Relaxed surfaces of InMo6S8 (R-3)

Miller indices refer to the conventional cell with roughly a = 9.3 Å, c = 11.4 Å. A slab's termination, or an adsorbate's site, needn't be the most stable one. Unless it was free, the lattice is the bulk crystal's, which may come from another functional.

A (10-11) slab (4 In, 24 Mo and 32 S atoms), relaxed in r2SCAN with the first 30 atoms held:
60
Lattice="9.0736 0 0 0 9.4046 0 0 0 27.6308" pbc="T T F"
Mo 2.722 0.886 10.916
Mo 7.259 5.589 10.916
Mo 5.328 1.549 11.108
Mo 0.791 6.251 11.108
S 0.417 1.864 11.393
S 4.954 6.567 11.393
S 6.559 3.563 12.07
S 2.022 8.266 12.07
S 6.712 0 12.303
Mo 8.946 4.04 12.338
S 2.175 4.702 12.303
Mo 4.409 8.742 12.338
S 3.773 1.699 12.974
S 8.31 6.401 12.974
In 8.737 0 13.815
In 4.2 4.702 13.815
S 0.09 3.003 14.657
S 4.626 7.706 14.657
S 1.687 0 15.327
Mo 3.99 0.662 15.293
S 6.224 4.702 15.327
Mo 8.527 5.365 15.293
S 6.377 1.139 15.561
S 1.841 5.841 15.561
S 3.446 2.838 16.237
S 7.983 7.54 16.237
Mo 7.608 3.154 16.523
Mo 3.071 7.856 16.523
Mo 1.141 3.816 16.714
Mo 5.678 8.518 16.714
In 8.765 0.434 7.207
S 0.468 3.094 8.112
S 5.012 7.809 8.121
S 1.988 0.016 8.777
Mo 4.324 0.608 8.843
S 6.512 4.723 8.781
Mo 8.841 5.31 8.855
S 6.685 1.167 9.026
S 2.142 5.871 9.055
S 3.756 2.797 9.699
S 8.303 7.512 9.695
Mo 7.959 3.191 9.988
Mo 3.435 7.865 9.975
Mo 1.511 3.801 10.198
Mo 6.032 8.505 10.191
Mo 2.352 0.901 17.433
Mo 6.905 5.602 17.44
Mo 4.977 1.511 17.643
Mo 0.428 6.242 17.656
S 0.107 1.905 17.932
S 4.634 6.595 17.936
S 6.252 3.535 18.605
S 1.72 8.236 18.576
Mo 8.613 4.095 18.788
Mo 4.095 8.797 18.776
S 6.424 9.384 18.85
S 1.874 4.686 18.854
S 3.395 1.608 19.519
S 7.924 6.298 19.51
In 4.171 4.269 20.424

A (10-11) slab with C added as an adsorbate (1 C, 4 In, 24 Mo and 32 S atoms), relaxed in r2SCAN with the first 31 atoms held:
61
Lattice="9.0736 0 0 0 9.4046 0 0 0 27.6308" pbc="T T F"
In 8.765 0.434 5.957
S 0.468 3.094 6.862
S 5.012 7.809 6.871
S 1.988 0.016 7.527
S 6.512 4.723 7.531
Mo 4.324 0.608 7.593
Mo 8.841 5.31 7.605
S 6.685 1.167 7.776
S 2.142 5.871 7.805
S 3.756 2.797 8.449
S 8.303 7.512 8.445
Mo 7.959 3.191 8.738
Mo 3.435 7.865 8.725
Mo 1.511 3.801 8.948
Mo 6.032 8.505 8.941
Mo 2.722 0.886 9.666
Mo 7.259 5.589 9.666
Mo 5.328 1.549 9.858
Mo 0.791 6.251 9.858
S 0.417 1.864 10.143
S 4.954 6.567 10.143
S 6.559 3.563 10.82
S 2.022 8.266 10.82
S 6.712 0 11.053
Mo 8.946 4.04 11.088
S 2.175 4.702 11.053
Mo 4.409 8.742 11.088
S 3.773 1.699 11.724
S 8.31 6.401 11.724
In 8.737 0 12.565
In 4.2 4.702 12.565
S 0.079 2.943 13.389
S 4.672 7.666 13.382
Mo 8.5 5.308 14
Mo 3.938 0.571 14.104
S 6.188 4.644 14.099
S 1.628 9.364 14.151
S 1.827 5.741 14.263
S 6.328 1.057 14.378
S 7.924 7.471 15.007
S 3.364 2.701 15.086
Mo 3.028 7.714 15.23
Mo 7.602 3.095 15.269
Mo 1.11 3.75 15.468
Mo 5.597 8.45 15.539
Mo 6.898 5.54 16.2
Mo 2.307 0.805 16.349
Mo 0.434 6.158 16.338
Mo 4.936 1.417 16.448
S 0.07 1.855 16.722
S 4.621 6.513 16.75
C 1.936 7.957 16.855
S 6.242 3.458 17.356
Mo 8.591 4.053 17.538
S 1.845 4.631 17.617
Mo 4.025 8.728 17.685
S 6.332 9.28 17.704
S 7.965 6.271 18.247
S 1.628 8.723 18.281
S 3.505 1.64 18.36
In 4.224 4.434 19.12

A (10-11) slab (4 In, 24 Mo and 32 S atoms), relaxed in r2SCAN with the first 31 atoms held:
60
Lattice="9.0736 0 0 0 9.4046 0 0 0 27.6308" pbc="T T F"
In 8.765 0.434 5.957
S 0.468 3.094 6.862
S 5.012 7.809 6.871
S 1.988 0.016 7.527
S 6.512 4.723 7.531
Mo 4.324 0.608 7.593
Mo 8.841 5.31 7.605
S 6.685 1.167 7.776
S 2.142 5.871 7.805
S 3.756 2.797 8.449
S 8.303 7.512 8.445
Mo 7.959 3.191 8.738
Mo 3.435 7.865 8.725
Mo 1.511 3.801 8.948
Mo 6.032 8.505 8.941
Mo 2.722 0.886 9.666
Mo 7.259 5.589 9.666
Mo 5.328 1.549 9.858
Mo 0.791 6.251 9.858
S 0.417 1.864 10.143
S 4.954 6.567 10.143
S 6.559 3.563 10.82
S 2.022 8.266 10.82
S 6.712 0 11.053
Mo 8.946 4.04 11.088
S 2.175 4.702 11.053
Mo 4.409 8.742 11.088
S 3.773 1.699 11.724
S 8.31 6.401 11.724
In 8.737 0 12.565
In 4.2 4.702 12.565
S 0.116 2.919 13.381
S 4.652 7.663 13.398
Mo 3.987 0.589 14.005
Mo 8.541 5.299 14.037
S 6.222 4.616 14.077
S 1.691 9.335 14.071
S 6.366 1.05 14.306
S 1.866 5.767 14.346
S 3.426 2.732 15.01
S 7.998 7.469 15.051
Mo 7.624 3.055 15.227
Mo 3.079 7.785 15.299
Mo 1.149 3.725 15.456
Mo 5.682 8.448 15.498
Mo 2.35 0.806 16.186
Mo 6.916 5.511 16.184
Mo 4.959 1.4 16.398
Mo 0.444 6.173 16.433
S 0.097 1.805 16.641
S 4.649 6.513 16.714
S 6.249 3.429 17.303
S 1.736 8.149 17.368
Mo 8.608 3.998 17.497
S 1.882 4.608 17.594
Mo 4.097 8.701 17.572
S 6.409 9.271 17.65
S 7.94 6.223 18.247
S 3.372 1.489 18.3
In 4.177 4.143 19.165

A (10-11) slab with O added as an adsorbate (4 In, 24 Mo, 1 O and 32 S atoms), relaxed in r2SCAN with the first 31 atoms held:
61
Lattice="9.0736 0 0 0 9.4046 0 0 0 27.6308" pbc="T T F"
In 8.765 0.434 5.957
S 0.468 3.094 6.862
S 5.012 7.809 6.871
S 1.988 0.016 7.527
S 6.512 4.723 7.531
Mo 4.324 0.608 7.593
Mo 8.841 5.31 7.605
S 6.685 1.167 7.776
S 2.142 5.871 7.805
S 3.756 2.797 8.449
S 8.303 7.512 8.445
Mo 7.959 3.191 8.738
Mo 3.435 7.865 8.725
Mo 1.511 3.801 8.948
Mo 6.032 8.505 8.941
Mo 2.722 0.886 9.666
Mo 7.259 5.589 9.666
Mo 5.328 1.549 9.858
Mo 0.791 6.251 9.858
S 0.417 1.864 10.143
S 4.954 6.567 10.143
S 6.559 3.563 10.82
S 2.022 8.266 10.82
S 6.712 0 11.053
Mo 8.946 4.04 11.088
S 2.175 4.702 11.053
Mo 4.409 8.742 11.088
S 3.773 1.699 11.724
S 8.31 6.401 11.724
In 8.737 0 12.565
In 4.2 4.702 12.565
S 0.135 2.946 13.382
S 4.635 7.657 13.404
Mo 3.998 0.604 14.036
Mo 8.533 5.31 14.043
S 6.218 4.605 14.087
S 1.697 9.346 14.064
S 6.392 1.04 14.334
S 1.848 5.803 14.332
S 3.473 2.766 15.009
S 7.934 7.469 15.069
Mo 7.632 3.059 15.228
Mo 3.065 7.794 15.283
Mo 1.163 3.754 15.452
Mo 5.629 8.47 15.538
Mo 2.41 0.806 16.193
Mo 6.918 5.519 16.187
Mo 4.974 1.422 16.43
Mo 0.449 6.151 16.415
S 0.139 1.802 16.619
S 4.625 6.463 16.596
S 6.242 3.432 17.293
S 1.7 8.199 17.331
Mo 8.621 3.984 17.497
S 1.885 4.601 17.62
S 6.234 9.247 17.735
Mo 4.018 8.277 18.05
S 3.481 1.286 18.285
S 7.933 6.185 18.266
In 4.269 4.877 19.324
O 3.957 7.258 19.452

A (10-11) slab with O added as an adsorbate (4 In, 24 Mo, 1 O and 32 S atoms), relaxed in r2SCAN with the first 31 atoms held:
61
Lattice="9.0736 0 0 0 9.4046 0 0 0 27.6308" pbc="T T F"
In 8.765 0.434 5.957
S 0.468 3.094 6.862
S 5.012 7.809 6.871
S 1.988 0.016 7.527
S 6.512 4.723 7.531
Mo 4.324 0.608 7.593
Mo 8.841 5.31 7.605
S 6.685 1.167 7.776
S 2.142 5.871 7.805
S 3.756 2.797 8.449
S 8.303 7.512 8.445
Mo 7.959 3.191 8.738
Mo 3.435 7.865 8.725
Mo 1.511 3.801 8.948
Mo 6.032 8.505 8.941
Mo 2.722 0.886 9.666
Mo 7.259 5.589 9.666
Mo 5.328 1.549 9.858
Mo 0.791 6.251 9.858
S 0.417 1.864 10.143
S 4.954 6.567 10.143
S 6.559 3.563 10.82
S 2.022 8.266 10.82
S 6.712 0 11.053
Mo 8.946 4.04 11.088
S 2.175 4.702 11.053
Mo 4.409 8.742 11.088
S 3.773 1.699 11.724
S 8.31 6.401 11.724
In 8.737 0 12.565
In 4.2 4.702 12.565
S 0.111 2.934 13.395
S 4.661 7.637 13.379
S 6.251 4.623 14.047
Mo 8.552 5.298 14.029
Mo 3.989 0.593 14.052
S 1.673 9.296 14.108
S 6.386 1.086 14.337
S 1.877 5.728 14.315
S 8.018 7.445 15.013
S 3.414 2.753 15.08
Mo 3.08 7.745 15.24
Mo 7.63 3.073 15.262
Mo 1.101 3.753 15.518
Mo 5.7 8.429 15.458
Mo 2.382 0.801 16.199
Mo 6.974 5.476 16.183
Mo 5.019 1.412 16.41
Mo 0.445 6.122 16.421
S 0.084 1.777 16.638
S 4.672 6.465 16.621
S 1.718 8.119 17.293
S 6.341 3.435 17.373
Mo 4.115 8.657 17.49
S 6.446 9.271 17.601
S 1.795 4.576 17.692
Mo 8.679 3.595 18.137
S 3.424 1.46 18.296
S 8.031 5.981 18.279
In 4.143 4.007 19.254
O 8.819 2.851 19.641

A (10-11) slab (4 In, 24 Mo and 32 S atoms), relaxed in r2SCAN with the first 31 atoms held:
60
Lattice="9.0736 0 0 0 9.4046 0 0 0 27.6308" pbc="T T F"
In 8.765 0.434 5.957
S 0.468 3.094 6.862
S 5.012 7.809 6.871
S 1.988 0.016 7.527
S 6.512 4.723 7.531
Mo 4.324 0.608 7.593
Mo 8.841 5.31 7.605
S 6.685 1.167 7.776
S 2.142 5.871 7.805
S 3.756 2.797 8.449
S 8.303 7.512 8.445
Mo 7.959 3.191 8.738
Mo 3.435 7.865 8.725
Mo 1.511 3.801 8.948
Mo 6.032 8.505 8.941
Mo 2.722 0.886 9.666
Mo 7.259 5.589 9.666
Mo 5.328 1.549 9.858
Mo 0.791 6.251 9.858
S 0.417 1.864 10.143
S 4.954 6.567 10.143
S 6.559 3.563 10.82
S 2.022 8.266 10.82
S 6.712 0 11.053
Mo 8.946 4.04 11.088
S 2.175 4.702 11.053
Mo 4.409 8.742 11.088
S 3.773 1.699 11.724
S 8.31 6.401 11.724
In 8.737 0 12.565
In 4.2 4.702 12.565
S 0.098 2.918 13.378
S 4.627 7.625 13.39
Mo 3.981 0.561 14.021
Mo 8.53 5.273 14.019
S 6.224 4.62 14.078
S 1.691 9.278 14.066
S 6.357 1.024 14.346
S 1.839 5.709 14.315
S 3.434 2.697 15.042
S 7.953 7.398 15.045
Mo 7.628 3.049 15.27
Mo 3.06 7.726 15.288
Mo 1.136 3.69 15.466
Mo 5.647 8.405 15.511
Mo 2.359 0.741 16.198
Mo 6.901 5.457 16.212
Mo 4.945 1.354 16.43
Mo 0.409 6.07 16.424
S 0.107 1.755 16.675
S 4.614 6.447 16.707
S 1.714 8.053 17.347
S 6.253 3.368 17.366
Mo 8.608 3.922 17.572
S 1.856 4.496 17.633
Mo 4.068 8.632 17.582
S 6.375 9.216 17.68
S 3.367 1.42 18.328
S 7.901 6.086 18.313
In 4.176 4.077 19.198

A (01-12) slab (3 In, 18 Mo and 24 S atoms), relaxed in r2SCAN:
45
Lattice="6.5341 0 0 0 9.4046 0 0 0 28.504" pbc="T T F"
S 5.041 0.012 7.176
S 1.903 8.192 7.454
Mo 2.993 0.849 8.13
Mo 3.948 7.941 8.708
S 4.084 2.852 8.994
S 0.976 1.666 9.209
In 0.345 4.651 9.374
Mo 5.164 0.695 9.532
Mo 1.711 8.737 9.832
S 5.919 7.746 10.106
S 2.773 6.55 10.312
Mo 2.936 1.592 10.711
Mo 3.939 8.511 11.336
S 5.399 4.702 11.775
S 5.069 1.182 11.949
S 2.075 3.575 12.023
S 1.873 0.017 12.156
Mo 3.305 5.574 12.602
Mo 4.214 3.191 13.273
S 4.572 7.524 13.598
S 1.303 6.383 13.749
Mo 5.537 5.349 14.086
In 0.468 0 14.252
Mo 1.933 4.056 14.418
S 6.167 3.022 14.755
S 2.898 1.88 14.906
Mo 3.257 6.213 15.231
Mo 4.165 3.831 15.902
S 5.597 9.388 16.348
S 5.395 5.83 16.481
S 2.401 8.222 16.555
S 2.071 4.702 16.729
Mo 3.531 0.894 17.168
Mo 4.534 7.812 17.793
S 4.697 2.854 18.192
S 1.552 1.659 18.398
Mo 5.76 0.667 18.672
Mo 2.307 8.71 18.971
In 0.591 4.754 19.13
S 6.494 7.739 19.295
S 3.386 6.552 19.51
Mo 3.522 1.463 19.796
Mo 4.477 8.556 20.374
S 5.567 1.212 21.05
S 2.429 9.393 21.328

A (11-23) slab (4 In, 24 Mo and 32 S atoms), relaxed in r2SCAN with the first 21 atoms held:
60
Lattice="6.5341 0 0 0.234 14.8167 0 0 0 27.837" pbc="T T F"
S 1.874 2.129 11.919
Mo 4.24 5.472 12.014
Mo 5.516 7.838 12.151
Mo 1.954 6.658 12.81
Mo 3.23 9.024 12.947
S 5.597 12.367 13.042
S 6.184 5.774 13.447
S 2.333 11.334 13.548
Mo 3.521 13.457 13.538
S 4.544 0.804 13.891
In 0.468 2.771 13.918
S 2.926 4.738 13.946
Mo 4.183 6.901 14.299
S 5.371 9.025 14.289
S 1.52 14.585 14.39
S 2.108 7.991 14.795
Mo 4.474 11.334 14.89
Mo 5.75 13.7 15.027
Mo 2.188 12.521 15.686
Mo 3.23 0.07 15.823
S 5.597 3.413 15.918
S 5.036 0.561 7.179
Mo 2.987 1.641 7.83
In 6.524 5.323 7.798
S 2.128 14.301 7.842
S 4.077 3.824 7.995
S 0.98 2.766 8.595
Mo 4.179 14.461 9.11
Mo 5.16 1.941 9.207
Mo 1.702 0.748 9.933
Mo 2.942 3.157 10.049
S 5.401 6.471 10.129
S 6.149 14.723 10.502
S 2.133 5.484 10.642
Mo 3.349 7.577 10.739
In 0.553 11.562 10.801
S 4.488 9.724 10.972
S 2.995 13.652 11.064
S 5.087 3.16 11.347
Mo 3.935 1.014 11.426
S 1.305 8.68 11.471
Mo 3.529 4.546 16.415
S 6.394 11.689 16.371
S 2.373 2.386 16.475
S 4.706 6.743 16.773
S 3.209 10.624 16.841
In 0.577 8.779 17.023
Mo 4.327 12.788 17.097
S 5.317 0.055 17.186
S 1.539 5.684 17.314
S 2.282 13.905 17.686
Mo 4.509 2.36 17.771
Mo 5.774 4.807 17.888
Mo 2.255 3.604 18.609
Mo 3.507 5.931 18.713
S 6.464 2.8 19.161
S 3.316 1.742 19.736
Mo 4.443 3.916 19.943
S 5.562 6.105 19.935
S 2.365 5.013 20.591
